Relaxed surfaces of Ca3Ta2SiZn2O12 (I41/acd)

Miller indices refer to the conventional cell with roughly a = 12.4 Å, c = 12.4 Å. A slab's termination, or an adsorbate's site, needn't be the most stable one. Unless it was free, the lattice is the bulk crystal's, which may come from another functional.

A (100) slab (24 Ca, 96 O, 8 Si, 16 Ta and 16 Zn atoms), relaxed in r2SCAN with the first 64 atoms held:
160
Lattice="12.271 0 0 0 12.6018 0 0 0 27.0312" pbc="T T F"
Ta 0 0 11.391
Ta 6.135 0 11.391
Ca 1.534 3.15 11.391
Si 4.602 3.15 11.391
Ca 7.669 3.15 11.391
Si 10.737 3.15 11.391
Ta 0 6.301 11.391
Ta 6.135 6.301 11.391
Si 1.534 9.451 11.391
Ca 4.602 9.451 11.391
Si 7.669 9.451 11.391
Ca 10.737 9.451 11.391
O 1.793 0.731 11.709
O 7.929 5.57 11.709
O 10.478 7.032 11.709
O 4.342 11.871 11.709
O 5.579 1.938 11.891
O 11.714 4.362 11.891
O 6.692 8.239 11.891
O 0.557 10.663 11.891
O 9.76 2.651 12.603
O 3.624 3.65 12.603
O 2.511 8.952 12.603
O 8.647 9.951 12.603
Zn 3.068 0 12.991
Ca 9.203 0 12.954
Ca 3.068 6.301 12.954
Zn 9.203 6.301 12.991
O 11.671 0.269 13.22
O 5.536 6.032 13.22
O 0.6 6.57 13.22
O 6.735 12.333 13.22
O 1.275 2.832 13.811
O 7.41 3.469 13.811
O 10.996 9.133 13.811
O 4.861 9.77 13.811
O 3.668 1.321 14.273
O 9.803 4.98 14.273
O 8.603 7.622 14.273
O 2.468 11.281 14.273
Zn 0 1.551 14.542
Ca 6.135 1.587 14.542
Ta 3.068 3.15 14.542
Ta 9.203 3.15 14.542
Ca 0 4.714 14.542
Zn 6.135 4.75 14.542
Zn 0 7.851 14.542
Ca 6.135 7.888 14.542
Ta 3.068 9.451 14.542
Ta 9.203 9.451 14.542
Ca 0 11.014 14.542
Zn 6.135 11.051 14.542
O 8.603 1.321 14.81
O 2.468 4.98 14.81
O 3.668 7.622 14.81
O 9.803 11.281 14.81
O 10.996 2.832 15.272
O 4.861 3.469 15.272
O 1.275 9.133 15.272
O 7.41 9.77 15.272
O 0.6 0.269 15.863
O 6.735 6.032 15.863
O 11.671 6.57 15.863
O 5.536 12.333 15.863
O 2.338 2.013 7.224
O 8.474 4.287 7.224
O 9.933 8.314 7.224
O 3.797 10.588 7.224
O 5.042 2.673 7.791
O 11.178 3.628 7.791
O 7.229 8.974 7.791
O 1.093 9.929 7.791
O 9.836 1.311 8.125
Ca 0.213 1.779 8.069
Ca 6.349 4.522 8.069
O 3.7 4.99 8.125
O 2.435 7.612 8.125
Ca 12.058 8.08 8.069
Ca 5.922 10.823 8.069
O 8.571 11.291 8.125
Ta 9.399 3.133 8.304
Ta 3.264 3.168 8.304
Ta 2.872 9.434 8.304
Ta 9.007 9.469 8.304
Zn 6.244 1.582 8.759
Zn 0.108 4.719 8.759
Zn 6.027 7.883 8.759
Zn 12.163 11.02 8.759
O 7.562 2.832 9.144
O 1.426 3.469 9.144
O 4.709 9.133 9.144
O 10.845 9.77 9.144
O 5.448 0.051 9.417
O 11.584 6.25 9.417
O 6.823 6.352 9.417
O 0.687 12.551 9.417
Zn 9.203 0 9.46
Zn 3.068 6.301 9.46
Ca 3.068 0 9.923
Ca 9.203 6.301 9.923
O 3.647 2.522 10.189
O 9.783 3.779 10.189
O 8.624 8.823 10.189
O 2.488 10.08 10.189
O 7.886 0.623 10.831
O 11.705 1.963 10.842
O 5.569 4.338 10.842
O 1.751 5.678 10.831
O 4.385 6.924 10.831
O 0.566 8.263 10.842
O 6.702 10.639 10.842
O 10.52 11.979 10.831
Ca 3.068 0 16.108
Zn 9.203 0 16.087
Zn 3.068 6.301 16.087
Ca 9.203 6.301 16.108
O 2.49 2.654 16.368
O 8.625 3.647 16.368
O 9.781 8.955 16.368
O 3.646 9.948 16.368
O 6.659 1.939 17.18
O 0.524 4.362 17.18
O 5.612 8.24 17.18
O 11.747 10.663 17.18
O 10.5 0.705 17.275
O 4.365 5.596 17.275
O 1.771 7.006 17.275
O 7.906 11.897 17.275
Ca 10.76 3.046 17.644
Ca 4.624 3.255 17.644
Ca 1.511 9.347 17.644
Ca 7.647 9.556 17.644
Si 7.729 3.09 17.691
Si 1.593 3.211 17.691
Si 4.542 9.391 17.691
Si 10.678 9.512 17.691
Ta 12.213 0.019 17.848
Ta 0.058 6.32 17.848
Ta 6.078 6.282 17.848
Ta 6.193 12.583 17.848
O 0.656 1.931 18.143
O 6.791 4.37 18.143
O 11.615 8.232 18.143
O 5.48 10.671 18.143
O 4.362 0.888 18.158
O 10.498 5.412 18.158
O 7.909 7.189 18.158
O 1.773 11.713 18.158
O 8.812 2.54 18.717
O 2.676 3.761 18.717
O 3.459 8.841 18.717
O 9.595 10.061 18.717
Zn 3.068 0 19.019
Zn 9.203 6.301 19.019
Ca 9.203 0 19.164
Ca 3.068 6.301 19.164
O 6.889 0.163 19.507
O 0.754 6.138 19.507
O 5.382 6.464 19.507
O 11.517 12.439 19.507

A (110) slab (24 Ca, 96 O, 8 Si, 16 Ta and 16 Zn atoms), relaxed in r2SCAN with the first 84 atoms held:
160
Lattice="10.8188 0 0 -3.8598 10.1069 0 0 0 32.8417" pbc="T T F"
Ta 1.74 2.527 11.965
Ta 7.149 2.527 11.965
Ta -0.19 7.58 11.965
Ta 5.219 7.58 11.965
O 1.334 0.629 12.257
O 0.216 9.478 12.257
O 7.926 4.169 12.707
O 4.442 5.938 12.707
O 5.414 3.046 12.983
O 6.955 7.061 12.983
Ca 9.908 0.627 13.071
O 0.178 2.874 13.069
Zn -0.998 4.412 13.097
Zn 2.548 5.695 13.097
O 1.372 7.233 13.069
Ca 2.46 9.48 13.071
O 7.718 1.407 13.449
O 4.651 8.7 13.449
O 2.893 2.408 13.689
O -1.344 7.699 13.689
Ca 2.705 0 14.193
Si 4.444 2.527 14.193
Ca 6.184 5.053 14.193
Si -2.895 7.58 14.193
O 4.887 1.035 14.697
O -3.338 9.072 14.697
O -0.681 4.922 14.937
O 2.231 5.185 14.937
O 9.937 1.336 15.318
Zn 8.081 1.885 15.29
Ca 0.829 3.154 15.316
Ca 0.72 6.953 15.316
Zn 4.287 8.222 15.29
O 2.431 8.771 15.318
O 4.584 3.617 15.404
O 7.785 6.49 15.404
O 7.632 3.742 15.679
O 4.737 6.365 15.679
O 1.628 1.056 16.129
O -0.078 9.051 16.129
Ta 0 0 16.421
Ta 5.409 0 16.421
Ta -1.93 5.053 16.421
Ta 3.48 5.053 16.421
O 7.037 1.056 16.712
O 5.331 9.051 16.712
O 2.222 3.742 17.163
O -0.673 6.365 17.163
O -0.826 3.617 17.438
O 2.375 6.49 17.438
O 4.528 1.336 17.524
Ca 6.239 3.154 17.526
Ca 6.13 6.953 17.526
O -2.978 8.771 17.524
Zn 2.672 1.885 17.552
Zn -1.122 8.222 17.552
O 4.728 4.922 17.904
O 7.64 5.185 17.904
O 10.297 1.035 18.145
O 2.072 9.072 18.145
Ca 8.114 0 18.649
Si -0.965 2.527 18.649
Ca 0.775 5.053 18.649
Si 2.515 7.58 18.649
O 8.303 2.408 19.152
O 4.066 7.699 19.152
O 2.308 1.407 19.393
O -0.759 8.7 19.393
Zn 4.411 4.412 19.745
Zn 7.957 5.695 19.745
Ca 4.499 0.627 19.771
O 5.587 2.874 19.773
O 6.782 7.233 19.773
Ca -2.949 9.48 19.771
O 0.004 3.046 19.859
O 1.545 7.061 19.859
O 2.517 4.169 20.135
O -0.967 5.938 20.135
O 6.743 0.629 20.585
O 5.625 9.478 20.585
Ta 1.74 2.527 20.876
Ta 7.149 2.527 20.876
Ta -0.19 7.58 20.876
Ta 5.219 7.58 20.876
O 1.061 8.58 6.99
O 6.403 1.031 7.164
O 7.684 3.718 7.199
Ta 2.627 9.367 7.456
O 4.432 8.512 7.565
O 0.307 3.99 7.65
Zn 6.031 2.914 7.806
Ta -1.508 4.383 7.81
O -1.61 6.202 8.006
O 4.29 3.222 8.391
Ca 2.256 2.138 8.513
Ca -0.831 8.251 8.483
O 9.584 1.729 8.612
Zn 4.707 6.975 8.686
Ca 6.166 9.732 8.691
O -2.354 9.979 8.832
O 2.884 6.48 9.152
O 2.342 9.251 9.304
O -1.489 4.095 9.726
Ca 0.837 5.091 9.898
Si 9.786 2.507 9.974
Si 2.424 7.775 10.008
O 5.651 6.481 10.236
O 0.586 2.68 10.299
O 0.849 7.45 10.254
O 6.629 3.622 10.469
Ca 4.48 4.235 10.472
O 3.15 2.05 10.667
O -1.708 7.85 10.743
Zn -2.672 9.516 10.756
Ca 7.898 5.624 10.86
O 6.173 9.057 11.034
Zn 4.456 0.825 11.054
O 8.977 1.952 11.235
O 6.248 0.944 11.332
O 3.396 8.038 11.251
O 2.245 4.395 11.613
O -0.549 5.687 11.73
O 4.861 5.687 21.111
O 7.655 4.395 21.228
O 0.839 0.944 21.51
O 3.567 1.952 21.607
O -2.013 8.038 21.59
Zn 9.866 0.825 21.788
O 0.764 9.057 21.807
Ca 2.489 5.624 21.982
O 3.701 7.85 22.099
Zn 2.737 9.516 22.085
O 8.56 2.05 22.175
O 1.22 3.622 22.373
Ca -0.93 4.235 22.369
O 5.995 2.68 22.542
O 0.242 6.481 22.606
O 6.258 7.45 22.588
Si 7.833 7.775 22.834
Si 4.376 2.507 22.867
Ca 6.246 5.091 22.943
O 3.921 4.095 23.116
O -3.068 9.251 23.538
O 8.293 6.48 23.69
O 3.055 9.979 24.009
O 4.174 1.729 24.23
Zn -0.703 6.975 24.156
Ca 0.757 9.732 24.15
Ca 7.666 2.138 24.328
Ca 4.579 8.251 24.359
O -1.119 3.222 24.45
O 3.8 6.202 24.836
Zn 0.622 2.914 25.036
Ta 3.901 4.383 25.031
O 5.717 3.99 25.192
O -0.978 8.512 25.277
Ta -2.782 9.367 25.386
O 2.275 3.718 25.643
O 0.993 1.031 25.678
O 6.47 8.58 25.852

A (211) slab (24 Ca, 96 O, 8 Si, 16 Ta and 16 Zn atoms), relaxed in r2SCAN with the first 62 atoms held:
160
Lattice="10.8188 0 0 -0.3803 17.5852 0 0 0 26.0694" pbc="T T F"
O 6.514 3.793 11.062
O 7.481 15.978 11.056
O 8.967 0.922 11.231
O 3.302 8.093 11.242
Ca 2.759 3.437 11.372
Ca 8.114 5.644 11.377
O 8.885 7.988 11.404
Zn 2.548 12.256 11.387
Si 7.924 14.437 11.377
O 3.558 1.217 11.734
O 2.431 16.033 11.743
O 7.926 10.743 11.825
Ta 1.93 0.159 12.018
Ta 7.339 0.159 12.018
Zn 10.011 2.357 12.038
Zn 4.478 6.753 11.997
Ta 1.74 8.951 12.018
Ta 7.149 8.951 12.018
Zn 9.821 11.15 12.038
Zn 4.287 15.545 11.997
O 6.372 7.16 12.21
O 1.048 1.869 12.292
O -0.078 16.685 12.301
Zn 0.932 5.647 12.648
O 5.414 9.915 12.631
Si 6.374 3.466 12.658
Ca 6.184 12.258 12.658
Ca 0.72 14.465 12.663
O 0.178 9.81 12.793
O 5.331 16.981 12.804
O 6.817 1.925 12.979
O 7.785 14.11 12.973
O 9.856 5.635 13.107
O 4.823 3.619 13.152
O 1.334 7.463 13.23
O 2.231 12.749 13.233
O 4.737 14.142 13.274
O 7.343 4.527 13.438
O 10.138 12.522 13.366
O 2.107 4.335 13.451
O 2.893 9.723 13.564
O 7.841 17.152 13.645
Ca 4.635 1.288 13.938
O 9.648 2.877 13.867
O 4.076 6.378 13.868
Ca 9.908 7.873 13.933
O 7.718 8.738 13.864
Si 4.444 10.08 13.938
Zn 9.697 16.692 13.948
O 2.452 0.14 14.028
O 4.584 11.634 14.429
Ca 1.02 2.397 14.588
Ta 3.67 4.595 14.578
Ta 9.079 4.595 14.578
Ca 6.32 6.793 14.568
Ca 0.829 11.189 14.588
O 7.632 11.881 14.603
Ta 3.48 13.387 14.578
Ta 8.889 13.387 14.578
O 10.146 14.894 14.553
Ca 6.13 15.585 14.568
O 2.375 15.141 14.728
O 1.772 1.404 7.597
Ca 2.578 3.326 7.661
Zn 8.093 14.61 7.78
O 9.384 13.189 7.937
O 1.156 5.14 8.075
O 6.17 14.183 8.059
O 6.629 3.342 8.332
O 8.074 16.345 8.292
O 4.073 8.272 8.548
O 3.951 17.371 8.682
O 10.155 1.198 8.754
O 5.752 11.509 8.785
Si 0.9 1.409 8.919
Ca 5.903 16.415 8.889
Zn 5.709 7.611 9.037
O 9.52 9.087 9.006
O 0.303 15.239 9.079
O 6.554 5.976 9.198
Ca 0.617 10.422 9.245
Ca 8.201 2.055 9.337
O 4.082 3.106 9.319
Ca 2.479 15.972 9.301
Ca 2.673 6.845 9.436
Ca 7.922 10.782 9.384
Ta 10.497 13.525 9.408
Ta 5.621 4.34 9.481
Ta 5.467 13.208 9.516
O 1.159 2.944 9.582
Ta 0.152 4.705 9.592
O 9.811 6.351 9.651
O 1.428 12.814 9.664
Zn 4.513 1.182 9.872
Ca 9.584 16.788 9.872
Ca 4.407 9.993 10.031
O 1.457 0.298 10.06
Si 9.861 7.939 10.066
O 4.484 14.832 10.089
O 6.549 9.043 10.159
O 9.918 11.703 10.173
O 6.462 0.755 10.404
O 9.508 3.75 10.502
O 4.174 5.431 10.496
O 0.639 8.245 10.45
O 7.051 13.296 10.621
O 1.343 5.339 10.821
O 2.171 10.441 10.826
O 4.426 12.239 10.934
O 9.493 14.305 10.946
Ca 8.248 1.534 15.037
O 4.858 9.002 15.087
Ca 2.631 7.823 15.229
Zn 7.935 10.096 15.197
Si 2.5 16.651 15.156
O 3.281 2.745 15.344
O 8.503 6.332 15.319
O 10.468 0.576 15.391
O 9.843 9.628 15.464
O 4.063 16.947 15.545
O 5.237 4.957 15.621
O -0.061 4.663 15.668
O 7.715 14.459 15.707
O 2.444 5.563 15.809
O 7.96 3.615 15.889
O 2.231 12.553 15.908
O 4.713 13.92 15.9
O 6.168 1.435 16.015
O 0.495 7.295 16.105
O 9.961 12.619 16.059
Si 0.901 5.733 16.515
Ca 0.799 14.27 16.51
O 1.533 16.64 16.483
O 1.542 9.809 16.622
Zn 6.119 3.617 16.695
O 6.856 10.166 16.732
Ca 6.326 12.391 16.709
Ta 5.507 0.041 17.035
Ta 0.419 0.108 17.016
Zn 8.278 7.166 17.043
Ta 5.276 9.03 17.005
O 6.445 7.518 17.113
Ta 10.574 9.243 17.108
Zn 2.817 11.151 17.09
O 3.804 7.882 17.302
Zn 3.304 2.358 17.433
O 6.504 16.448 17.407
O 1.335 1.606 17.549
Zn 8.144 15.153 17.499
O 4.509 10.705 17.665
Si 9.731 12.488 17.755
O 9.65 16.515 17.782
O 4.62 3.629 17.921
Ca 3.566 5.635 17.902
O 1.289 5.443 18.015
O 9.948 10.849 17.962
O 8.251 13.141 18.012
O 9.577 8.005 18.055
O 4.276 0.657 18.187
O 0.122 13.343 18.32

A (101) slab (24 Ca, 96 O, 8 Si, 16 Ta and 16 Zn atoms), relaxed in r2SCAN with the first 82 atoms held:
160
Lattice="10.8188 0 0 3.4795 10.244 0 0 0 32.4039" pbc="T T F"
O 10.441 7.149 11.707
O 5.117 2.767 11.906
Ca 6.565 0.828 12.314
Ca 6.51 4.664 12.305
Si 2.895 5.95 12.314
O 11.786 9.343 12.35
Zn 13.681 9.801 12.331
O 4.446 6.446 12.459
O 2.611 1.54 12.566
O 10.526 4.058 12.638
O 2.755 4.359 12.665
O 10.518 1.41 12.795
O 7.162 6.756 13.17
Ta 3.86 2.765 13.413
Ta 9.269 2.765 13.413
O 12.745 6.746 13.362
Ta 5.6 7.887 13.413
Ta 11.009 7.887 13.413
O 9.273 9.028 13.463
O 4.037 9.018 13.655
O 8.02 4.121 14.03
O 4.964 1.172 14.16
O 8.012 1.473 14.188
O 5.109 3.991 14.259
O 6.753 9.329 14.366
Ca 1.21 0.867 14.52
Ca 11.974 4.703 14.511
Zn 8.337 5.973 14.494
O 10.232 6.432 14.475
Si 8.304 9.825 14.511
O 2.603 2.763 14.919
O 11.577 8.625 15.119
O 10.374 2.942 15.164
O 5.194 7.205 15.207
Zn 8.461 0.218 15.61
Ca 6.619 2.79 15.61
Zn 4.792 5.34 15.61
Ca 2.949 7.912 15.61
O 2.897 5.559 16.014
O 8.747 9.528 16.057
O 13.797 10.216 16.102
O 7.936 6.584 16.302
O 2.008 0.54 16.746
Zn 3.052 2.186 16.727
Si 10.234 3.457 16.709
Ca 10.18 7.293 16.701
Ca 6.565 8.579 16.709
O 11.203 4.766 16.855
O 7.418 1.047 17.033
O 5.967 4.606 16.962
O 8.683 3.836 17.061
O 4.908 1.891 17.191
O 12.37 7.237 17.566
Ta 0.38 0.272 17.808
Ta 5.79 0.272 17.808
O 10.677 2.283 17.758
Ta 2.12 5.394 17.808
Ta 7.529 5.394 17.808
O 4.382 8.506 17.858
O 2.688 3.552 18.051
O 10.151 8.898 18.426
O 6.376 6.953 18.556
O 7.641 9.742 18.583
O 9.092 6.183 18.655
O 3.856 6.023 18.762
O 9.571 0.005 18.871
Ca 8.494 2.21 18.907
Ca 4.879 3.496 18.916
Si 4.825 7.332 18.907
Zn 12.007 8.602 18.89
O 7.123 4.205 19.315
O 1.262 0.573 19.514
O 6.312 1.261 19.559
O 12.162 5.229 19.603
Zn 3.118 0.327 20.006
Ca 1.291 2.877 20.006
Zn 10.267 5.449 20.006
Ca 8.44 7.999 20.006
O 9.865 3.584 20.41
O 3.482 2.163 20.498
O 4.685 7.847 20.453
O 12.456 8.025 20.697
O 11.544 5.553 7.548
O 0.679 1.726 7.558
O 8.749 5.566 7.768
Zn 10.161 6.871 7.844
Si 6.505 8.496 7.753
Ca 2.922 1.758 7.96
Ca 10.231 3.596 8.039
O 7.567 9.766 8.057
O 12.963 9.909 8.12
O 5.051 9.118 8.252
O 2.841 6.999 8.545
O 5.164 1.818 8.694
O 10.051 8.588 8.666
Ta 0.21 0.305 8.776
O 3.187 3.917 8.801
Ta 2.045 5.397 8.94
O 6.816 7.268 8.908
Ta 5.68 0.046 9.102
O 7.966 3.389 9.095
Ta 7.464 5.374 9.163
O 1.934 1.158 9.822
O 9.941 1.864 9.791
O 7.414 0.813 9.903
O 11.347 4.51 9.903
O 5.741 4.954 9.881
Ca 12.15 8.676 9.88
Zn 4.785 3.268 9.962
Ca 4.573 7.476 10.021
Si 8.371 2.148 10.093
O 3.387 9.439 10.474
O 8.324 5.626 10.749
O 2.429 6.23 10.803
O 8.45 10.034 10.769
Zn 2.77 0.179 11.19
Ca 1.001 2.648 11.285
Zn 10.297 5.34 11.276
Ca 8.254 7.841 11.493
O 8.144 2.621 11.648
O 6.062 8.587 11.607
Si 6.79 0.975 21.111
O 4.824 4.364 21.1
Zn 6.735 4.766 21.146
Ca 3.111 6.109 21.099
Ca 13.849 9.858 21.134
O 8.345 1.449 21.204
O 9.875 6.787 21.328
O 7.071 9.337 21.406
O 10.133 9.628 21.468
O 6.991 6.609 21.589
O 11.114 1.784 21.915
O 5.812 1.784 22.118
Ta 4.074 2.913 22.248
Ta 11.109 7.971 22.199
Ta 9.563 2.946 22.29
O 2.36 3.994 22.362
Ta 5.932 8.072 22.356
O 7.974 4.037 22.45
O 12.224 6.367 22.696
O 4.571 9.414 22.794
Zn 1.649 0.956 22.925
O 4.474 6.757 23.125
O 10.672 4.289 23.231
O 3.368 1.446 23.322
O 12.514 9.026 23.263
Si 12.206 4.854 23.405
Ca 8.515 6.238 23.409
Ca 8.486 9.919 23.495
O 9.976 8.004 23.694
O 9.052 1.944 23.835
O 4.868 3.71 23.799
O 7.001 8.136 23.843
Zn 5.48 5.488 24.023
Zn 8.227 0.228 24.086
Ca 6.948 2.919 24.356
Ca 2.707 7.301 24.382
O 6.604 0.724 24.753
O 1.999 5.2 24.821
O 7.061 5.152 24.848
